Relaxed structures from a DFT study of W at the Σ11 (113)[1-10] symmetric tilt grain boundary in fcc Rh

They can include metastable forms and reference structures, such as a clean host or a free molecule. Learned potentials proposed many of the starting structures, and made any amorphous part.

A slab (Rh167W), relaxed in r2SCAN with the first 21 atoms held:
168
Lattice="9.4061 4.4566 0 0 8.9132 0 0 0 39.15" pbc="T T F"
Rh 1.341 5.662 18.885
Rh 4.028 5.662 18.885
Rh 6.716 5.662 18.885
Rh 9.403 5.662 18.885
Rh 2.685 10.119 18.885
Rh 5.372 10.119 18.885
Rh 8.059 10.119 18.885
Rh 1.341 3.236 20.149
Rh 4.028 3.236 20.149
Rh 6.716 3.236 20.149
Rh 2.685 7.693 20.149
Rh 5.372 7.693 20.149
Rh 8.059 7.693 20.149
Rh 9.403 12.149 20.149
Rh 1.341 5.663 21.413
Rh 4.028 5.664 21.413
Rh 6.716 5.664 21.413
Rh 9.403 5.664 21.413
Rh 2.685 10.12 21.413
Rh 5.372 10.12 21.413
Rh 8.059 10.12 21.413
Rh 1.34 5.703 6.48
Rh 4.027 5.703 6.48
Rh 6.715 5.703 6.48
Rh 9.402 5.703 6.48
Rh 2.683 10.16 6.48
Rh 5.371 10.16 6.48
Rh 8.058 10.16 6.48
Rh 1.341 3.258 7.443
Rh 4.029 3.258 7.444
Rh 6.716 3.258 7.443
Rh 2.685 7.715 7.443
Rh 5.372 7.715 7.443
Rh 8.06 7.715 7.444
Rh 9.404 12.171 7.443
Rh 1.341 0.793 8.649
Rh 2.684 5.25 8.649
Rh 5.372 5.25 8.649
Rh 8.059 5.25 8.649
Rh 4.028 9.706 8.649
Rh 6.716 9.706 8.649
Rh 9.403 9.706 8.649
Rh 2.684 2.838 9.779
Rh 5.372 2.838 9.779
Rh 1.34 7.294 9.779
Rh 4.028 7.294 9.779
Rh 6.715 7.294 9.779
Rh 9.402 7.294 9.779
Rh 8.059 11.751 9.779
Rh 1.341 4.866 10.915
Rh 4.029 4.867 10.915
Rh 6.716 4.867 10.915
Rh 9.403 4.866 10.915
Rh 2.685 9.323 10.915
Rh 5.372 9.323 10.915
Rh 8.059 9.323 10.915
Rh 1.34 2.435 12.054
Rh 4.027 2.435 12.054
Rh 2.684 6.891 12.054
Rh 5.371 6.891 12.054
Rh 8.059 6.891 12.054
Rh 6.715 11.348 12.054
Rh 9.402 11.348 12.054
Rh 2.683 4.46 13.219
Rh 5.371 4.46 13.218
Rh 8.058 4.46 13.219
Rh 1.34 8.916 13.219
Rh 4.027 8.916 13.219
Rh 6.715 8.916 13.219
Rh 9.402 8.916 13.219
Rh 2.683 2.027 14.353
Rh 1.339 6.484 14.353
Rh 4.027 6.484 14.353
Rh 6.714 6.484 14.353
Rh 9.402 6.484 14.353
Rh 5.371 10.941 14.353
Rh 8.058 10.94 14.353
Rh 1.34 4.049 15.506
Rh 4.027 4.049 15.505
Rh 6.715 4.049 15.506
Rh 2.684 8.506 15.505
Rh 5.371 8.505 15.505
Rh 8.059 8.506 15.505
Rh 9.402 12.962 15.505
Rh 1.34 1.624 16.643
Rh 2.684 6.081 16.643
Rh 5.371 6.081 16.643
Rh 8.058 6.081 16.643
Rh 4.028 10.537 16.642
Rh 6.715 10.537 16.642
Rh 9.402 10.537 16.643
Rh 2.684 3.644 17.821
Rh 5.371 3.644 17.823
Rh 1.34 8.101 17.822
Rh 4.027 8.1 17.822
Rh 6.715 8.1 17.823
Rh 9.402 8.101 17.821
Rh 8.059 12.557 17.822
Rh 2.684 3.645 22.474
Rh 5.373 3.646 22.477
Rh 1.34 8.102 22.473
Rh 4.025 8.101 22.471
Rh 6.712 8.103 22.478
Rh 9.401 8.101 22.474
Rh 8.06 12.558 22.471
Rh 1.34 1.625 23.657
Rh 2.682 6.083 23.656
Rh 5.369 6.082 23.653
Rh 8.058 6.081 23.655
Rh 4.028 10.538 23.655
Rh 6.717 10.539 23.653
Rh 9.404 10.54 23.656
Rh 1.34 4.052 24.796
Rh 4.027 4.052 24.795
Rh 6.714 4.052 24.79
Rh 2.682 8.509 24.799
Rh 5.372 8.508 24.789
Rh 8.059 8.508 24.795
Rh 9.404 12.966 24.8
Rh 2.684 2.026 25.939
Rh 1.339 6.488 25.94
Rh 4.025 6.485 25.936
Rh 6.712 6.485 25.936
Rh 9.4 6.482 25.939
Rh 5.373 10.942 25.936
Rh 8.06 10.941 25.936
Rh 2.687 4.461 27.095
Rh 5.37 4.459 27.095
Rh 8.043 4.457 27.074
Rh 1.339 8.923 27.109
Rh 4.042 8.914 27.074
Rh 6.714 8.915 27.094
Rh 9.398 8.917 27.095
Rh 1.34 2.444 28.238
Rh 4.029 2.431 28.242
Rh 2.687 6.902 28.242
Rh 5.372 6.894 28.246
Rh 8.057 6.888 28.242
Rh 6.713 11.351 28.246
Rh 9.399 11.359 28.242
Rh 0.014 0.416 29.409
Rh 1.34 4.858 29.351
Rh 4.035 4.878 29.362
Rh 6.724 4.861 29.373
Rh 2.666 9.328 29.408
Rh 5.361 9.317 29.373
Rh 8.051 9.334 29.362
Rh 2.681 2.828 30.502
Rh 5.375 2.822 30.515
Rh 1.34 7.262 30.522
Rh 4.017 7.278 30.529
Rh 6.71 7.279 30.515
Rh 9.404 7.286 30.502
Rh 8.067 11.734 30.529
W 1.34 0.798 31.695
Rh 0.013 5.261 31.671
Rh 2.667 5.26 31.671
Rh 5.33 5.283 31.71
Rh 8.083 5.289 31.708
Rh 4.003 9.747 31.708
Rh 6.757 9.739 31.709
Rh 1.338 3.079 32.733
Rh 4.021 3.265 32.688
Rh 6.704 3.301 32.677
Rh 8.063 7.721 32.687
Rh 0.008 7.774 32.715
Rh 2.671 7.774 32.714
Rh 5.381 7.758 32.678
